Relaxed surfaces of YIn11N12 (P3m1)

Miller indices refer to the conventional cell with roughly a = 3.5 Å, c = 34.2 Å. A slab's termination, or an adsorbate's site, needn't be the most stable one. Unless it was free, the lattice is the bulk crystal's, which may come from another functional.

A (10-11) slab (44 In, 48 N and 4 Y atoms), relaxed in r2SCAN+rVV10 with the first 37 atoms held:
96
Lattice="3.5304 0 0 1.7652 34.5019 0 0 0 27.9253" pbc="T T F"
In 3.53 14.628 11.71
N 3.53 16.771 11.901
In 1.765 5.979 11.964
N 1.765 8.119 12.154
In 3.53 20.333 12.218
N 3.53 22.476 12.408
Y 3.53 0.347 12.486
In 1.765 11.686 12.472
N 1.765 13.828 12.662
In 3.53 26.038 12.725
N 3.53 28.18 12.916
In 1.765 17.39 12.979
N 1.765 19.533 13.17
In 3.53 31.76 13.234
N 3.53 33.895 13.424
In 1.765 23.095 13.487
In 1.765 2.95 13.741
N 1.765 25.238 13.677
N 1.765 5.085 13.931
In 1.765 28.803 13.994
In 1.765 8.652 14.248
N 1.765 30.941 14.185
N 1.765 10.793 14.439
N 3.53 1.991 14.679
In 1.765 14.358 14.756
N 1.765 16.5 14.946
In 3.53 5.708 15.009
N 3.53 7.848 15.2
In 1.765 20.062 15.263
Y 1.765 0.076 15.531
In 3.53 11.415 15.517
N 1.765 22.205 15.454
N 3.53 13.557 15.708
In 1.765 25.767 15.771
In 3.53 17.12 16.024
N 1.765 27.909 15.961
N 3.53 19.263 16.215
In 1.765 3.522 7.793
N 1.765 5.548 7.886
In 1.765 9.304 8.425
N 1.765 11.333 8.351
N 3.53 2.425 8.64
In 3.53 6.202 8.812
N 1.765 17.067 8.849
In 1.765 15.034 8.9
N 3.53 8.325 9.1
In 3.53 11.93 9.333
In 1.765 20.743 9.409
N 1.765 22.781 9.355
Y 1.765 0.845 9.522
N 3.53 14.065 9.573
In 3.53 17.638 9.849
In 1.765 26.45 9.904
N 1.765 28.5 9.851
N 3.53 19.779 10.081
N 1.765 34.163 10.201
In 3.53 23.343 10.36
In 1.765 32.092 10.411
N 3.53 25.496 10.579
In 3.53 3.282 10.736
N 3.53 5.367 10.898
In 3.53 29.018 10.882
N 3.53 31.195 11.065
In 3.53 8.939 11.243
N 3.53 11.076 11.393
N 1.765 2.15 11.535
In 1.765 31.51 16.356
In 3.53 22.851 16.491
N 1.765 33.618 16.46
N 3.53 24.985 16.713
In 3.53 2.611 16.862
N 3.53 4.757 16.997
In 3.53 28.571 16.997
N 3.53 30.682 17.254
In 3.53 8.34 17.38
N 1.765 1.583 17.512
N 3.53 10.481 17.516
In 1.765 5.596 17.837
In 3.53 14.05 17.884
N 3.53 16.194 18.025
N 1.765 7.585 18.243
In 1.765 11.314 18.356
In 3.53 19.768 18.385
N 3.53 21.913 18.495
Y 1.765 34.452 18.562
N 1.765 13.305 18.759
In 1.765 17.03 18.859
In 3.53 25.495 18.895
N 3.53 27.634 18.999
N 1.765 19.022 19.262
In 1.765 22.746 19.327
N 3.53 33.448 19.391
In 3.53 31.378 19.463
N 1.765 24.731 19.75
In 1.765 28.511 19.79
N 1.765 30.479 20.228

A (10-10) slab (44 In, 48 N and 4 Y atoms), relaxed in r2SCAN+rVV10 with the first 35 atoms held:
96
Lattice="3.5304 0 0 0 34.3662 0 0 0 26.5104" pbc="T T F"
N 1.765 2.724 11.727
In 1.765 6.456 11.727
N 1.765 8.604 11.727
In 1.765 12.185 11.727
N 1.765 14.336 11.727
In 1.765 17.912 11.727
N 1.765 20.064 11.727
In 1.765 23.639 11.727
N 1.765 25.791 11.727
In 1.765 29.37 11.727
N 1.765 31.516 11.727
Y 0 0.892 12.746
N 1.765 0.025 13.765
In 1.765 3.596 13.765
N 1.765 5.74 13.765
In 1.765 9.321 13.765
N 1.765 11.471 13.765
In 1.765 15.049 13.765
N 1.765 17.2 13.765
In 1.765 20.776 13.765
N 1.765 22.928 13.765
In 1.765 26.504 13.765
N 1.765 28.654 13.765
In 1.765 32.248 13.765
N 0 2.724 14.784
In 0 6.456 14.784
N 0 8.604 14.784
In 0 12.185 14.784
N 0 14.336 14.784
In 0 17.912 14.784
N 0 20.064 14.784
In 0 23.639 14.784
N 0 25.791 14.784
In 0 29.37 14.784
N 0 31.516 14.784
N 1.765 34.336 7.547
N 1.765 5.675 7.692
N 1.765 11.473 7.675
N 1.765 17.226 7.663
N 1.765 22.956 7.659
N 1.765 28.674 7.666
In 1.765 3.65 7.94
In 1.765 9.452 7.91
In 1.765 15.206 7.91
In 1.765 20.937 7.908
In 1.765 26.656 7.91
In 1.765 32.352 7.872
In 0 6.385 8.578
In 0 12.155 8.594
In 0 17.894 8.593
In 0 23.619 8.594
In 0 29.338 8.605
N 0 8.542 8.666
N 0 14.307 8.67
N 0 20.043 8.671
N 0 25.765 8.674
N 0 31.474 8.674
N 0 2.722 8.814
Y 1.765 0.912 9.533
N 0 0.047 10.691
N 0 5.777 10.742
In 0 9.331 10.742
N 0 11.48 10.721
N 0 17.216 10.717
N 0 22.944 10.718
N 0 28.661 10.728
In 0 32.285 10.745
In 0 3.648 10.79
In 0 15.068 10.751
In 0 20.795 10.754
In 0 26.519 10.754
Y 1.765 0.9 15.757
In 0 3.569 16.818
N 0 0.083 16.918
N 0 5.662 16.894
In 0 9.294 16.897
N 0 11.434 16.863
In 0 15.019 16.904
N 0 17.169 16.861
In 0 20.749 16.905
N 0 22.905 16.864
In 0 26.495 16.902
N 0 28.665 16.881
In 0 32.263 16.875
In 1.765 12.341 17.622
In 1.765 18.07 17.617
In 1.765 23.813 17.61
In 1.765 29.585 17.608
In 1.765 6.604 17.671
N 1.765 2.455 17.843
N 1.765 8.617 17.838
N 1.765 25.838 17.847
N 1.765 14.36 17.85
N 1.765 20.092 17.85
N 1.765 31.624 17.863
Y 0 1.209 18.64

A (10-10) slab (88 In, 96 N and 8 Y atoms), relaxed in r2SCAN+rVV10 with the first 94 atoms held:
192
Lattice="7.0607 0 0 0 34.3662 0 0 0 27.5295" pbc="T T F"
N 0 0.025 11.727
N 3.53 0.025 11.727
In 0 3.596 11.727
In 3.53 3.596 11.727
N 0 5.74 11.727
N 3.53 5.74 11.727
In 0 9.321 11.727
In 3.53 9.321 11.727
N 0 11.471 11.727
N 3.53 11.471 11.727
In 0 15.049 11.727
In 3.53 15.049 11.727
N 0 17.2 11.727
N 3.53 17.2 11.727
In 0 20.776 11.727
In 3.53 20.776 11.727
N 0 22.928 11.727
N 3.53 22.928 11.727
In 0 26.504 11.727
In 3.53 26.504 11.727
N 0 28.654 11.727
N 3.53 28.654 11.727
In 0 32.248 11.727
In 3.53 32.248 11.727
N 1.765 2.724 12.746
N 5.296 2.724 12.746
In 1.765 6.456 12.746
In 5.296 6.456 12.746
N 1.765 8.604 12.746
N 5.296 8.604 12.746
In 1.765 12.185 12.746
In 5.296 12.185 12.746
N 1.765 14.336 12.746
N 5.296 14.336 12.746
In 1.765 17.912 12.746
In 5.296 17.912 12.746
N 1.765 20.064 12.746
N 5.296 20.064 12.746
In 1.765 23.639 12.746
In 5.296 23.639 12.746
N 1.765 25.791 12.746
N 5.296 25.791 12.746
In 1.765 29.37 12.746
In 5.296 29.37 12.746
N 1.765 31.516 12.746
N 5.296 31.516 12.746
Y 0 0.892 13.765
Y 3.53 0.892 13.765
N 1.765 0.025 14.784
N 5.296 0.025 14.784
In 1.765 3.596 14.784
In 5.296 3.596 14.784
N 1.765 5.74 14.784
N 5.296 5.74 14.784
In 1.765 9.321 14.784
In 5.296 9.321 14.784
N 1.765 11.471 14.784
N 5.296 11.471 14.784
In 1.765 15.049 14.784
In 5.296 15.049 14.784
N 1.765 17.2 14.784
N 5.296 17.2 14.784
In 1.765 20.776 14.784
In 5.296 20.776 14.784
N 1.765 22.928 14.784
N 5.296 22.928 14.784
In 1.765 26.504 14.784
In 5.296 26.504 14.784
N 1.765 28.654 14.784
N 5.296 28.654 14.784
In 1.765 32.248 14.784
In 5.296 32.248 14.784
N 0 2.724 15.803
N 3.53 2.724 15.803
In 0 6.456 15.803
In 3.53 6.456 15.803
N 0 8.604 15.803
N 3.53 8.604 15.803
In 0 12.185 15.803
In 3.53 12.185 15.803
N 0 14.336 15.803
N 3.53 14.336 15.803
In 0 17.912 15.803
In 3.53 17.912 15.803
N 0 20.064 15.803
N 3.53 20.064 15.803
In 0 23.639 15.803
In 3.53 23.639 15.803
N 0 25.791 15.803
N 3.53 25.791 15.803
In 0 29.37 15.803
In 3.53 29.37 15.803
N 0 31.516 15.803
N 3.53 31.516 15.803
Y 0 0.994 7.764
N 1.626 0.009 8.583
N 5.435 0.009 8.583
N 1.767 28.684 8.649
N 5.294 28.684 8.649
N 1.772 5.695 8.694
N 5.289 5.695 8.694
N 1.764 11.479 8.666
N 5.296 11.479 8.666
N 1.765 17.218 8.66
N 5.295 17.218 8.66
N 1.765 22.951 8.658
N 5.296 22.951 8.658
In 1.831 3.68 8.883
In 5.23 3.68 8.883
In 1.762 9.461 8.895
In 5.299 9.461 8.895
In 1.766 15.198 8.892
In 5.295 15.198 8.892
In 1.765 20.928 8.892
In 5.296 20.928 8.892
In 1.767 26.657 8.889
In 5.294 26.657 8.889
In 1.76 32.367 8.905
In 5.301 32.367 8.905
N 0 2.598 9.558
In 0 6.391 9.597
In 3.53 6.413 9.617
N 0 8.538 9.648
N 3.53 8.554 9.648
In 0 12.149 9.606
In 3.53 12.146 9.605
In 0 17.877 9.605
In 3.53 17.877 9.605
N 0 20.029 9.65
N 3.53 20.029 9.65
In 0 23.605 9.607
In 3.53 23.604 9.607
N 0 25.763 9.644
N 3.53 25.76 9.646
In 0 29.314 9.616
In 3.53 29.324 9.614
N 0 31.467 9.642
N 3.53 31.496 9.63
N 0 14.297 9.65
N 3.53 14.295 9.65
N 3.53 2.672 9.769
Y 1.793 0.9 10.67
Y 5.268 0.9 10.67
Y 1.748 0.926 16.869
Y 5.313 0.926 16.869
N 0 -0.002 17.72
In 3.53 3.688 17.76
N 0 5.576 17.895
N 3.53 5.791 17.876
In 0 9.295 17.927
In 3.53 9.262 17.929
N 0 11.439 17.876
N 3.53 11.418 17.876
In 0 15.007 17.926
In 3.53 15.01 17.926
N 0 17.157 17.876
N 3.53 17.159 17.876
In 0 20.735 17.926
In 3.53 20.735 17.927
N 0 22.883 17.874
N 3.53 22.883 17.874
In 0 26.472 17.93
In 3.53 26.47 17.929
N 0 28.617 17.873
N 3.53 28.613 17.87
In 0 32.311 17.944
In 3.53 32.312 17.931
N 3.53 0.086 18.018
In 0 3.359 18.085
In 1.717 6.591 18.631
In 5.344 6.591 18.631
In 1.77 12.327 18.638
In 5.29 12.327 18.638
In 1.765 18.054 18.639
In 5.296 18.054 18.639
In 1.765 23.783 18.633
In 5.296 23.783 18.633
In 1.767 29.549 18.593
In 5.294 29.549 18.593
N 1.914 2.632 18.693
N 5.146 2.632 18.693
N 1.757 8.611 18.864
N 5.304 8.611 18.864
N 1.766 14.348 18.868
N 5.295 14.348 18.868
N 1.765 20.075 18.87
N 5.296 20.075 18.87
N 1.765 25.801 18.868
N 5.296 25.801 18.868
N 1.771 31.555 18.854
N 5.289 31.555 18.854
Y 3.53 1.423 19.636

A (01-12) slab (88 In, 96 N and 8 Y atoms), relaxed in r2SCAN+rVV10 with the first 72 atoms held:
192
Lattice="7.0607 0 0 0 34.9059 0 0 0 27.3389" pbc="T T F"
In 1.765 18.528 11.539
In 5.296 18.528 11.539
N 0 12.007 11.664
N 3.53 12.007 11.664
N 1.765 29.461 11.664
N 5.296 29.461 11.664
In 0 9.891 12.04
In 3.53 9.891 12.04
In 1.765 27.344 12.04
In 5.296 27.344 12.04
N 1.765 15.007 12.165
N 5.296 15.007 12.165
N 0 32.457 12.166
N 3.53 32.457 12.166
Y 1.765 1.414 12.514
Y 5.296 1.414 12.514
In 1.765 12.889 12.542
In 5.296 12.889 12.542
In 0 30.344 12.542
In 3.53 30.344 12.542
N 0 6.365 12.668
N 3.53 6.365 12.668
N 1.765 23.823 12.667
N 5.296 23.823 12.667
In 0 4.254 13.043
In 3.53 4.254 13.043
In 1.765 21.704 13.044
In 5.296 21.704 13.044
N 1.765 9.364 13.169
N 5.296 9.364 13.169
N 0 26.82 13.169
N 3.53 26.82 13.169
In 1.765 7.249 13.546
In 5.296 7.249 13.546
In 0 24.702 13.546
In 3.53 24.702 13.546
N 0 0.739 13.669
N 3.53 0.739 13.669
N 1.765 18.184 13.67
N 5.296 18.184 13.67
In 1.765 16.066 14.047
In 5.296 16.066 14.047
In 0 33.534 14.044
In 3.53 33.534 14.044
N 1.765 3.575 14.199
N 5.296 3.575 14.199
N 0 21.182 14.172
N 3.53 21.182 14.172
In 0 19.064 14.549
In 3.53 19.064 14.549
N 1.765 12.543 14.674
N 5.296 12.543 14.674
N 0 29.997 14.674
N 3.53 29.997 14.674
In 1.765 10.426 15.05
In 5.296 10.426 15.05
In 0 27.879 15.051
In 3.53 27.879 15.051
N 0 15.542 15.175
N 3.53 15.542 15.175
N 1.765 32.993 15.176
N 5.296 32.993 15.176
Y 0 1.949 15.524
Y 3.53 1.949 15.524
In 0 13.425 15.552
In 3.53 13.425 15.552
In 1.765 30.879 15.552
In 5.296 30.879 15.552
N 1.765 6.901 15.678
N 5.296 6.901 15.678
N 0 24.358 15.677
N 3.53 24.358 15.677
N 5.286 16.903 7.599
N 1.76 17.174 7.676
In 3.531 32.946 8.022
In 5.291 14.977 8.242
In 1.763 15.181 8.242
In 3.6 17.833 8.407
In 6.977 17.825 8.399
In -0.001 31.612 8.404
N 4.686 19.893 8.548
N 1.76 2.258 8.573
N 5.301 2.251 8.571
N 1.763 11.434 8.636
N 5.89 19.881 8.55
N 3.53 28.774 8.551
N 5.295 11.504 8.657
N 0.001 29.26 8.702
N 1.904 31.876 9.117
N 5.156 31.874 9.117
In 1.764 9.472 9.225
In 5.295 9.527 9.217
N 0.034 14.407 9.171
N 3.49 14.404 9.171
In 3.528 26.831 9.212
In 0.005 27.192 9.165
Y 3.529 1.168 9.435
Y 0.001 1.196 9.494
In 0.024 12.258 9.464
In 3.504 12.256 9.464
In 1.956 29.732 9.534
In 5.106 29.728 9.534
N 7.058 23.294 9.648
N 5.295 5.826 9.745
N 3.538 23.397 9.69
N 1.766 5.84 9.75
In 1.772 3.797 10.004
In 5.288 3.788 10.007
N 3.541 8.786 10.142
N 7.049 8.784 10.142
In 7.011 21.292 10.107
In 3.587 21.36 10.092
N 1.689 26.291 10.097
N 5.372 26.306 10.094
In 3.535 6.627 10.478
In 7.055 6.624 10.476
In 1.728 24.112 10.459
In 5.339 24.141 10.465
N 1.766 0.165 10.596
N 5.294 0.166 10.596
N 3.535 17.666 10.635
N 7.055 17.673 10.632
In 1.769 33.031 11.043
In 5.292 33.031 11.043
In -0.001 15.547 11.069
In 3.531 15.544 11.068
N 1.78 20.637 11.083
N 5.284 20.644 11.242
N 0.001 2.923 11.276
N 3.529 2.934 11.276
In 1.765 4.751 16.04
In 5.295 4.751 16.04
In 0.003 22.267 16.051
In 3.528 22.267 16.051
N 0 9.884 16.178
N 3.53 9.884 16.178
N 1.766 27.378 16.181
N 5.295 27.378 16.181
In 0 7.748 16.51
In 3.53 7.748 16.51
In 1.765 25.25 16.523
In 5.295 25.249 16.522
N 0.003 18.704 16.74
N 3.531 18.704 16.74
N 1.765 1.441 17.009
N 5.295 1.441 17.009
N 0 4.042 16.962
N 3.53 4.042 16.962
In 0.001 16.555 17.145
In 3.531 16.555 17.145
In 1.765 34.176 17.091
In 5.295 34.176 17.091
N 1.764 21.753 17.198
N 5.294 21.751 17.189
In 1.767 19.668 17.354
In 5.297 19.667 17.352
N 0 12.997 17.747
N 3.531 12.997 17.747
N 1.765 30.577 17.746
N 5.296 30.577 17.746
In 0 10.861 18.158
In 3.53 10.861 18.158
N 1.766 16.072 18.177
N 5.296 16.072 18.178
In 1.767 28.445 18.155
In 5.297 28.445 18.154
N 0 33.704 18.205
N 3.53 33.703 18.205
In 1.765 14.03 18.323
In 5.296 14.03 18.323
In 0 31.654 18.281
In 3.531 31.654 18.28
Y 3.525 2.259 18.556
Y 7.055 2.258 18.556
N 1.767 24.781 18.705
N 5.297 24.78 18.705
N 0 7.149 18.761
N 3.531 7.149 18.761
In 0.001 5.008 19.006
In 3.532 5.008 19.006
N 1.765 10.265 19.152
N 5.296 10.264 19.152
In 0.002 25.85 19.234
In 3.533 25.85 19.234
N 0.001 27.882 19.153
N 3.532 27.883 19.154
In 1.765 8.236 19.277
In 5.296 8.235 19.277
In 1.849 22.63 19.282
In 5.377 22.627 19.275
N 1.765 3.673 19.371
N 5.296 3.673 19.371
